Relaxed structures: amorphous Zr0.9Sn0.1O2 on GaN

The learned potential PET-MAD made the insulator by melting and quenching. DFT then relaxed each cell, the stacks only partly.

A periodic stack with two interfaces, and hydrogen caps where the channel is cut (Ga120H18N120O81Sn4Zr32), relaxed in r2SCAN:
375
Lattice="9.5674 5.5237 0 -9.5674 5.5237 0 0 0 45.7452" pbc="T T T"
Ga -4.78 2.812 0.029
Ga -1.569 2.774 0.046
Ga -6.392 5.556 0.024
Ga -3.235 5.59 0.136
Ga -0.031 5.47 0.247
Ga -1.644 8.258 0.324
N 1.617 4.582 0.516
N -8.071 4.668 0.546
N 4.867 4.672 0.505
N -3.186 1.859 0.602
N -0.004 7.346 0.593
N 3.182 7.379 0.599
N -0.024 1.846 0.689
N 3.146 1.856 0.674
N -4.815 4.64 0.723
N -3.287 7.442 0.685
N -1.588 10.066 0.735
N -1.632 4.635 0.754
Ga -7.995 4.625 2.528
Ga 4.807 4.618 2.498
Ga 0.003 1.838 2.595
Ga 3.183 1.841 2.59
Ga -4.796 4.604 2.626
Ga 1.624 4.584 2.555
Ga 7.974 4.621 2.643
Ga -3.224 7.374 2.638
Ga 0.017 7.369 2.633
Ga 3.193 7.36 2.551
Ga 6.377 7.362 2.563
Ga -1.607 4.595 2.662
N 0 0 3.237
N -4.784 2.762 3.237
N -1.595 2.762 3.237
N 1.595 2.762 3.237
N 4.784 2.762 3.237
N -6.378 5.524 3.237
N -3.189 5.524 3.237
N 0 5.524 3.237
N 3.189 5.524 3.237
N 6.378 5.524 3.237
N -1.595 8.286 3.237
N 1.595 8.286 3.237
Ga 0 0 5.194
Ga -4.784 2.762 5.194
Ga -1.595 2.762 5.194
Ga 1.595 2.762 5.194
Ga 4.784 2.762 5.194
Ga -6.378 5.524 5.194
Ga -3.189 5.524 5.194
Ga 0 5.524 5.194
Ga 3.189 5.524 5.194
Ga 6.378 5.524 5.194
Ga -1.595 8.286 5.194
Ga 1.595 8.286 5.194
N -3.189 1.841 5.835
N 0 1.841 5.835
N 3.189 1.841 5.835
N -7.973 4.603 5.835
N -4.784 4.603 5.835
N -1.595 4.603 5.835
N 1.595 4.603 5.835
N 4.784 4.603 5.835
N 7.973 4.603 5.835
N -3.189 7.365 5.835
N 0 7.365 5.835
N 3.189 7.365 5.835
Ga -3.189 1.841 7.792
Ga 0 1.841 7.792
Ga 3.189 1.841 7.792
Ga -7.973 4.603 7.792
Ga -4.784 4.603 7.792
Ga -1.595 4.603 7.792
Ga 1.595 4.603 7.792
Ga 4.784 4.603 7.792
Ga 7.973 4.603 7.792
Ga -3.189 7.365 7.792
Ga 0 7.365 7.792
Ga 3.189 7.365 7.792
N 0 0 8.432
N -4.784 2.762 8.432
N -1.595 2.762 8.432
N 1.595 2.762 8.432
N 4.784 2.762 8.432
N -6.378 5.524 8.432
N -3.189 5.524 8.432
N 0 5.524 8.432
N 3.189 5.524 8.432
N 6.378 5.524 8.432
N -1.595 8.286 8.432
N 1.595 8.286 8.432
Ga 0 0 10.389
Ga -4.784 2.762 10.389
Ga -1.595 2.762 10.389
Ga 1.595 2.762 10.389
Ga 4.784 2.762 10.389
Ga -6.378 5.524 10.389
Ga -3.189 5.524 10.389
Ga 0 5.524 10.389
Ga 3.189 5.524 10.389
Ga 6.378 5.524 10.389
Ga -1.595 8.286 10.389
Ga 1.595 8.286 10.389
N -3.189 1.841 11.029
N 0 1.841 11.029
N 3.189 1.841 11.029
N -7.973 4.603 11.029
N -4.784 4.603 11.029
N -1.595 4.603 11.029
N 1.595 4.603 11.029
N 4.784 4.603 11.029
N 7.973 4.603 11.029
N -3.189 7.365 11.029
N 0 7.365 11.029
N 3.189 7.365 11.029
H -3.189 1.841 12.049
H 0 1.841 12.049
H 3.189 1.841 12.049
H -7.973 4.603 12.049
H -1.595 4.603 12.049
H 4.784 4.603 12.049
H -3.189 7.365 12.049
H 0 7.365 12.049
H 3.189 7.365 12.049
H -3.189 1.841 16.009
H 0 1.841 16.009
H 3.189 1.841 16.009
H -7.973 4.603 16.009
H -1.595 4.603 16.009
H 4.784 4.603 16.009
H -3.189 7.365 16.009
H 0 7.365 16.009
H 3.189 7.365 16.009
N -3.189 1.841 17.029
N 0 1.841 17.029
N 3.189 1.841 17.029
N -7.973 4.603 17.029
N -4.784 4.603 17.029
N -1.595 4.603 17.029
N 1.595 4.603 17.029
N 4.784 4.603 17.029
N 7.973 4.603 17.029
N -3.189 7.365 17.029
N 0 7.365 17.029
N 3.189 7.365 17.029
Ga 0 0 17.669
Ga -4.784 2.762 17.669
Ga -1.595 2.762 17.669
Ga 1.595 2.762 17.669
Ga 4.784 2.762 17.669
Ga -6.378 5.524 17.669
Ga -3.189 5.524 17.669
Ga 0 5.524 17.669
Ga 3.189 5.524 17.669
Ga 6.378 5.524 17.669
Ga -1.595 8.286 17.669
Ga 1.595 8.286 17.669
N 0 0 19.626
N -4.784 2.762 19.626
N -1.595 2.762 19.626
N 1.595 2.762 19.626
N 4.784 2.762 19.626
N -6.378 5.524 19.626
N -3.189 5.524 19.626
N 0 5.524 19.626
N 3.189 5.524 19.626
N 6.378 5.524 19.626
N -1.595 8.286 19.626
N 1.595 8.286 19.626
Ga -3.189 1.841 20.266
Ga 0 1.841 20.266
Ga 3.189 1.841 20.266
Ga -7.973 4.603 20.266
Ga -4.784 4.603 20.266
Ga -1.595 4.603 20.266
Ga 1.595 4.603 20.266
Ga 4.784 4.603 20.266
Ga 7.973 4.603 20.266
Ga -3.189 7.365 20.266
Ga 0 7.365 20.266
Ga 3.189 7.365 20.266
N -3.189 1.841 22.223
N 0 1.841 22.223
N 3.189 1.841 22.223
N -7.973 4.603 22.223
N -4.784 4.603 22.223
N -1.595 4.603 22.223
N 1.595 4.603 22.223
N 4.784 4.603 22.223
N 7.973 4.603 22.223
N -3.189 7.365 22.223
N 0 7.365 22.223
N 3.189 7.365 22.223
Ga 0 0 22.863
Ga -4.784 2.762 22.863
Ga -1.595 2.762 22.863
Ga 1.595 2.762 22.863
Ga 4.784 2.762 22.863
Ga -6.378 5.524 22.863
Ga -3.189 5.524 22.863
Ga 0 5.524 22.863
Ga 3.189 5.524 22.863
Ga 6.378 5.524 22.863
Ga -1.595 8.286 22.863
Ga 1.595 8.286 22.863
N 0 0 24.82
N -4.784 2.762 24.82
N -1.595 2.762 24.82
N 1.595 2.762 24.82
N 4.784 2.762 24.82
N -6.378 5.524 24.82
N -3.189 5.524 24.82
N 0 5.524 24.82
N 3.189 5.524 24.82
N 6.378 5.524 24.82
N -1.595 8.286 24.82
N 1.595 8.286 24.82
Ga 0.012 1.837 25.462
Ga -4.782 4.604 25.47
Ga -1.591 4.606 25.462
Ga 1.592 4.598 25.478
Ga 4.783 4.608 25.468
Ga 7.968 4.61 25.453
Ga -6.378 7.358 25.468
Ga -3.185 7.366 25.461
Ga 0.011 7.358 25.487
Ga 3.191 7.368 25.461
Ga 6.379 7.362 25.452
Ga 1.594 10.119 25.471
N -3.163 1.83 27.381
N 0.056 1.823 27.411
N -4.765 4.596 27.414
N -1.578 4.591 27.408
N 1.6 4.57 27.428
N 4.772 4.604 27.424
N 7.96 4.614 27.38
N -6.348 7.326 27.43
N -3.162 7.372 27.413
N 3.216 7.368 27.398
N 1.597 10.094 27.41
N 0.039 7.332 27.464
Ga -4.748 2.748 28.032
Ga -1.56 2.736 27.963
Ga 3.177 5.548 28.036
Ga -4.768 8.282 27.99
Ga -1.548 8.313 27.995
Ga 0 11.023 28.039
Ga 1.647 2.725 28.079
Ga -6.372 5.472 28.069
Ga -3.171 5.501 28.057
Ga 0 5.475 28.106
Ga 6.377 5.52 28.076
Ga 1.642 8.275 28.096
O -1.449 2.659 29.814
O -0.116 10.874 29.835
O -4.623 2.738 29.862
O 4.826 2.817 29.907
O -6.468 5.277 29.886
O 2.982 5.553 29.881
O -3.069 5.719 29.862
O 6.244 5.695 29.89
O 1.83 8.105 29.949
O -1.55 8.407 29.851
O 1.816 2.654 29.977
O 0.08 5.256 29.973
Zr -3.081 7.443 30.775
Zr -2.919 1.768 30.959
Zr 3.53 4.015 31.031
Zr 0.136 3.383 31.103
Zr 1.292 6.563 31.173
Zr 3.556 8.947 31.305
Zr -0.541 9.725 31.33
Zr -7.192 6.243 31.521
O 1.651 4.577 32.008
O 1.379 10.075 31.956
O -0.18 7.613 32.051
O 0.594 1.692 32.153
O 7.808 5.832 32.237
O -4.153 2.799 32.26
O -1.577 3.124 32.31
O -5.524 5.08 32.263
O -2.464 8.859 32.299
O 3.279 2.419 32.429
O -2.986 6.44 32.492
O 2.666 7.415 32.482
O 4.537 4.806 32.554
Zr -3.113 4.505 32.911
Sn 6.413 4.733 33.591
Zr -0.742 1.574 33.836
O -1.1 5.277 33.801
Zr -1.493 7.386 33.813
Zr 3.105 3.692 34.093
O 1.105 2.844 34.501
O 6.852 6.454 34.481
O -1.378 9.411 34.532
Zr 2.407 7.408 34.628
O 1.864 9.308 34.655
O -3.545 4.364 34.763
O 2.003 5.276 34.792
O 5.086 3.909 34.857
O -1.365 2.954 35.134
O 0.179 7.304 35.051
O 4.251 7.388 35.196
O 0.183 0.448 35.328
Zr 0.023 4.57 35.305
O -2.89 7.134 35.277
Zr -3.497 2.432 35.72
O 3.324 2.405 35.742
Zr 0.277 9.349 35.801
Sn 1.561 1.611 36.256
Zr -3.128 5.617 36.491
Zr 4.918 3.302 36.881
O -4.463 4.063 36.93
O -1.235 5.022 36.897
O 1.987 8.064 36.896
O 4.292 5.15 37.111
O 0.722 3.182 37.154
O -7.438 5.496 37.204
O -2.637 1.941 37.41
O -4.108 6.897 37.703
O -0.536 8.661 37.673
Zr -6.229 3.984 37.808
Zr -1.02 2.795 38.237
O 6.129 4.022 38.496
O 3.569 2.932 38.572
Zr 1.172 7.411 38.637
O -0.179 1.086 38.781
O 4.116 7.737 38.795
O 2.139 5.636 38.915
Zr 4.515 5.728 38.963
O -2.494 4.009 39.164
Zr -1.826 8.676 39.253
O -5.36 4.925 39.398
O 1.644 9.193 39.393
Zr -5.044 6.901 39.654
O -0.489 6.94 39.676
Zr 2.066 3.733 39.812
O -0.022 3.75 39.977
Zr -8.729 5.502 40.127
O -2.975 7.149 40.061
O 2.25 1.496 40.212
Zr -4.112 3.066 40.225
O 6.081 6.51 40.159
Zr -1.731 5.447 40.366
O -1.154 10.059 40.55
O 3.756 4.794 40.649
O -3.598 4.888 41.339
O -5.268 7.779 41.533
O 4.026 8.319 41.516
O -0.125 1.154 41.675
Zr 7.357 5.994 41.729
O -2.376 2.539 41.838
O -7.464 5.089 41.831
O 1.863 3.486 41.891
O -1.058 4.948 42.153
Zr -0.144 3.062 42.355
Sn 4.161 4.25 42.538
Zr -6.906 6.998 42.511
O 6.046 4.843 42.645
Sn 3.098 9.239 42.938
Zr -2.966 4.244 43.1
O 3.343 5.618 43.733
O 1.207 2.135 43.907
O -6.221 5.536 43.936
O 1.643 8.362 43.881
O 3.963 2.81 43.964
O -4.626 3.253 43.986
O -1.277 3.364 44.093
O -2.936 5.882 44.14
O 7.974 5.895 44.272
Ga 3.247 5.564 45.528
Ga 1.557 2.68 45.644
Ga 6.568 5.569 45.57
Ga 9.378 5.61 45.605
Ga 4.669 2.812 45.664
Ga 1.599 8.33 45.68

A periodic stack with two interfaces, and hydrogen caps where the channel is cut (Ga120H18N120O81Sn4Zr32), relaxed in r2SCAN:
375
Lattice="9.5674 5.5237 0 -9.5674 5.5237 0 0 0 44.7886" pbc="T T T"
Ga -4.817 2.781 0.005
Ga -1.622 2.837 0.026
Ga 1.665 2.759 0.01
Ga 1.599 8.348 -0.003
Ga 4.825 2.835 0.053
Ga 0.032 5.528 0.073
Ga -6.357 5.553 0.053
Ga -3.205 5.608 0.069
N -3.201 1.885 0.646
N 0.006 1.907 0.586
N 4.786 4.693 0.6
N 7.984 4.668 0.608
N 0.001 7.4 0.589
N 3.16 7.391 0.645
N 3.248 1.881 0.691
N -4.765 4.61 0.653
N 1.626 4.605 0.655
N -7.967 4.65 0.658
N -1.596 4.663 0.682
N -3.146 7.46 0.665
Ga -3.193 1.844 2.591
Ga 0.001 1.849 2.568
Ga 3.198 1.847 2.614
Ga -7.974 4.608 2.594
Ga -4.781 4.6 2.598
Ga -1.596 4.609 2.61
Ga 1.604 4.601 2.595
Ga 4.782 4.621 2.572
Ga 7.973 4.611 2.565
Ga -3.179 7.383 2.599
Ga -0.004 7.375 2.571
Ga 3.183 7.366 2.587
N 0 0 3.237
N -4.784 2.762 3.237
N -1.595 2.762 3.237
N 1.595 2.762 3.237
N 4.784 2.762 3.237
N -6.378 5.524 3.237
N -3.189 5.524 3.237
N 0 5.524 3.237
N 3.189 5.524 3.237
N 6.378 5.524 3.237
N -1.595 8.286 3.237
N 1.595 8.286 3.237
Ga 0 0 5.194
Ga -4.784 2.762 5.194
Ga -1.595 2.762 5.194
Ga 1.595 2.762 5.194
Ga 4.784 2.762 5.194
Ga -6.378 5.524 5.194
Ga -3.189 5.524 5.194
Ga 0 5.524 5.194
Ga 3.189 5.524 5.194
Ga 6.378 5.524 5.194
Ga -1.595 8.286 5.194
Ga 1.595 8.286 5.194
N -3.189 1.841 5.835
N 0 1.841 5.835
N 3.189 1.841 5.835
N -7.973 4.603 5.835
N -4.784 4.603 5.835
N -1.595 4.603 5.835
N 1.595 4.603 5.835
N 4.784 4.603 5.835
N 7.973 4.603 5.835
N -3.189 7.365 5.835
N 0 7.365 5.835
N 3.189 7.365 5.835
Ga -3.189 1.841 7.792
Ga 0 1.841 7.792
Ga 3.189 1.841 7.792
Ga -7.973 4.603 7.792
Ga -4.784 4.603 7.792
Ga -1.595 4.603 7.792
Ga 1.595 4.603 7.792
Ga 4.784 4.603 7.792
Ga 7.973 4.603 7.792
Ga -3.189 7.365 7.792
Ga 0 7.365 7.792
Ga 3.189 7.365 7.792
N 0 0 8.432
N -4.784 2.762 8.432
N -1.595 2.762 8.432
N 1.595 2.762 8.432
N 4.784 2.762 8.432
N -6.378 5.524 8.432
N -3.189 5.524 8.432
N 0 5.524 8.432
N 3.189 5.524 8.432
N 6.378 5.524 8.432
N -1.595 8.286 8.432
N 1.595 8.286 8.432
Ga 0 0 10.389
Ga -4.784 2.762 10.389
Ga -1.595 2.762 10.389
Ga 1.595 2.762 10.389
Ga 4.784 2.762 10.389
Ga -6.378 5.524 10.389
Ga -3.189 5.524 10.389
Ga 0 5.524 10.389
Ga 3.189 5.524 10.389
Ga 6.378 5.524 10.389
Ga -1.595 8.286 10.389
Ga 1.595 8.286 10.389
N -3.189 1.841 11.029
N 0 1.841 11.029
N 3.189 1.841 11.029
N -7.973 4.603 11.029
N -4.784 4.603 11.029
N -1.595 4.603 11.029
N 1.595 4.603 11.029
N 4.784 4.603 11.029
N 7.973 4.603 11.029
N -3.189 7.365 11.029
N 0 7.365 11.029
N 3.189 7.365 11.029
H -3.189 1.841 12.049
H 0 1.841 12.049
H 3.189 1.841 12.049
H -7.973 4.603 12.049
H -1.595 4.603 12.049
H 4.784 4.603 12.049
H -3.189 7.365 12.049
H 0 7.365 12.049
H 3.189 7.365 12.049
H -3.189 1.841 16.009
H 0 1.841 16.009
H 3.189 1.841 16.009
H -7.973 4.603 16.009
H -1.595 4.603 16.009
H 4.784 4.603 16.009
H -3.189 7.365 16.009
H 0 7.365 16.009
H 3.189 7.365 16.009
N -3.189 1.841 17.029
N 0 1.841 17.029
N 3.189 1.841 17.029
N -7.973 4.603 17.029
N -4.784 4.603 17.029
N -1.595 4.603 17.029
N 1.595 4.603 17.029
N 4.784 4.603 17.029
N 7.973 4.603 17.029
N -3.189 7.365 17.029
N 0 7.365 17.029
N 3.189 7.365 17.029
Ga 0 0 17.669
Ga -4.784 2.762 17.669
Ga -1.595 2.762 17.669
Ga 1.595 2.762 17.669
Ga 4.784 2.762 17.669
Ga -6.378 5.524 17.669
Ga -3.189 5.524 17.669
Ga 0 5.524 17.669
Ga 3.189 5.524 17.669
Ga 6.378 5.524 17.669
Ga -1.595 8.286 17.669
Ga 1.595 8.286 17.669
N 0 0 19.626
N -4.784 2.762 19.626
N -1.595 2.762 19.626
N 1.595 2.762 19.626
N 4.784 2.762 19.626
N -6.378 5.524 19.626
N -3.189 5.524 19.626
N 0 5.524 19.626
N 3.189 5.524 19.626
N 6.378 5.524 19.626
N -1.595 8.286 19.626
N 1.595 8.286 19.626
Ga -3.189 1.841 20.266
Ga 0 1.841 20.266
Ga 3.189 1.841 20.266
Ga -7.973 4.603 20.266
Ga -4.784 4.603 20.266
Ga -1.595 4.603 20.266
Ga 1.595 4.603 20.266
Ga 4.784 4.603 20.266
Ga 7.973 4.603 20.266
Ga -3.189 7.365 20.266
Ga 0 7.365 20.266
Ga 3.189 7.365 20.266
N -3.189 1.841 22.223
N 0 1.841 22.223
N 3.189 1.841 22.223
N -7.973 4.603 22.223
N -4.784 4.603 22.223
N -1.595 4.603 22.223
N 1.595 4.603 22.223
N 4.784 4.603 22.223
N 7.973 4.603 22.223
N -3.189 7.365 22.223
N 0 7.365 22.223
N 3.189 7.365 22.223
Ga 0 0 22.863
Ga -4.784 2.762 22.863
Ga -1.595 2.762 22.863
Ga 1.595 2.762 22.863
Ga 4.784 2.762 22.863
Ga -6.378 5.524 22.863
Ga -3.189 5.524 22.863
Ga 0 5.524 22.863
Ga 3.189 5.524 22.863
Ga 6.378 5.524 22.863
Ga -1.595 8.286 22.863
Ga 1.595 8.286 22.863
N 0 0 24.82
N -4.784 2.762 24.82
N -1.595 2.762 24.82
N 1.595 2.762 24.82
N 4.784 2.762 24.82
N -6.378 5.524 24.82
N -3.189 5.524 24.82
N 0 5.524 24.82
N 3.189 5.524 24.82
N 6.378 5.524 24.82
N -1.595 8.286 24.82
N 1.595 8.286 24.82
Ga -0.007 1.84 25.449
Ga -1.603 10.115 25.44
Ga 1.59 10.116 25.445
Ga 3.193 1.845 25.464
Ga -4.777 4.596 25.468
Ga -1.598 4.606 25.478
Ga 1.596 4.597 25.489
Ga 4.778 4.592 25.47
Ga -3.189 7.358 25.471
Ga -0.002 7.361 25.496
Ga 3.192 7.363 25.464
Ga 6.378 7.364 25.463
N -0.033 1.798 27.389
N 4.759 4.542 27.41
N -4.777 4.558 27.429
N -1.605 4.59 27.431
N -6.376 7.337 27.414
N -3.189 7.311 27.413
N 3.197 7.33 27.403
N 6.37 7.336 27.409
N -1.632 10.061 27.369
N 1.568 10.074 27.381
N 1.591 4.54 27.477
N -0.004 7.323 27.489
Ga -0.054 10.986 27.945
Ga 1.582 2.666 28.042
Ga -6.386 5.479 27.974
Ga 6.343 5.481 28.01
Ga -1.614 2.729 28.056
Ga -3.204 5.495 28.098
Ga -0.005 5.46 28.094
Ga 3.203 5.483 28.083
Ga -4.775 8.238 28.098
Ga 4.782 8.233 28.058
Ga -1.638 8.251 28.071
Ga 1.629 8.251 28.071
O -6.623 5.421 29.77
O 6.43 5.384 29.799
O -0.168 10.832 29.806
O 1.322 2.31 29.888
O -1.635 2.968 29.883
O 3.325 5.686 29.884
O -4.548 7.96 29.879
O 1.701 8.051 29.928
O 4.827 8.207 29.944
O -3.298 5.432 29.997
O 0.053 5.404 30.013
O -1.653 8.179 29.971
Zr -8.098 5.892 30.846
Zr 0.041 7.355 30.949
Sn 0.074 3.535 30.994
Zr -3.455 3.775 31.14
Zr 7.731 4.871 31.091
Zr 3.428 7.071 31.169
Zr -3.485 7.276 31.311
O -0.024 9.293 32.01
O 1.798 4.055 32.069
O -1.669 3.703 32.16
O 7.647 6.436 32.248
O -1.481 6.705 32.239
O 1.592 6.875 32.264
O -2.925 9.132 32.316
O 0.593 1.81 32.376
O -6.842 5.814 32.454
O -5.086 3.137 32.584
O -3.752 5.393 32.599
O -5.096 7.924 32.635
O 4.362 5.946 32.683
Sn 2.497 2.335 33.095
Sn 5.101 4.212 33.502
Zr -1.17 2 33.739
Zr -1.764 5.245 33.737
O -0.118 4.13 33.826
Zr -5.475 5.011 33.822
Zr 1.609 5.358 33.776
Zr 0.041 8.805 33.985
O 3.149 3.883 34.341
O -2.789 2.895 34.364
O 0.042 6.699 34.372
Zr 4.891 7.325 34.49
O 8.782 5.281 34.594
O 6.156 5.652 34.629
O 1.631 9.656 34.709
O 2.907 6.603 34.808
O -6.828 6.751 34.849
O 5.663 3.309 35.279
O -5.252 3.624 35.27
O -4.41 5.998 35.265
O 0.143 2.104 35.481
O -1.21 8.389 35.583
O -1.895 5.343 35.727
Zr -8.637 5.752 35.798
O 1.138 4.932 35.917
Zr 7.292 4.535 36.051
Zr -5.293 7.643 36.181
Zr -0.452 6.456 36.43
O 4.704 6.797 36.571
Zr 2.876 5.851 36.751
Zr -4.41 4.521 37.017
Zr 0.859 3.161 37.11
O -0.358 10.489 37.18
O 2.972 3.575 37.283
O 1.719 1.178 37.44
O 1.403 6.978 37.556
O -5.345 6.273 37.653
O 6.818 5.46 37.82
O -3.274 2.976 37.862
O -3.928 8.394 37.87
O -6.004 3.853 38.04
O -0.153 4.818 38.118
O -1.082 7.541 38.123
O -0.52 2.219 38.291
O -2.936 5.344 38.344
O 3.733 5.628 38.575
Zr 5.433 6.801 38.64
Zr -6.9 5.405 38.877
Zr 8.617 5.778 39.001
Zr -1.732 3.702 39.116
Sn -2.801 7.148 39.078
Zr 4.272 3.771 39.209
Zr 0.496 6.769 39.399
O -2.357 1.552 39.964
O -8.747 5.393 39.952
O 5.445 4.99 40.281
O -5.859 5.927 40.365
O 1.366 8.287 40.391
O 2.878 3.139 40.512
O 1.88 5.819 40.532
O -1.351 6.445 40.452
O 4.524 7.536 40.45
O -3.978 7.911 40.52
O -1.477 9.801 40.456
O -0.248 3.877 40.735
O -2.955 3.953 40.769
Zr 1.459 4.216 41.735
Zr 2.878 7.331 41.688
Zr 0.227 9.625 41.697
Zr -3.37 2.128 41.758
Zr 6.459 3.971 41.763
Zr -5.81 7.196 41.916
Zr -1.736 5.017 42.009
O 6.424 5.748 42.846
O -1.449 8.717 42.84
O -9.373 5.561 42.929
O 2.849 5.642 42.881
O 1.588 8.433 42.921
O 2.076 2.717 42.97
O 5.023 2.988 42.982
O -2.026 3.073 43.016
O 0.06 5.183 43.03
O 4.547 8.011 42.958
O -6.18 5.72 43.06
O -3.091 5.89 43.063
Ga 0.028 0.06 44.747
Ga 3.164 5.569 44.732
Ga -1.568 8.356 44.703
Ga 6.397 5.602 44.754
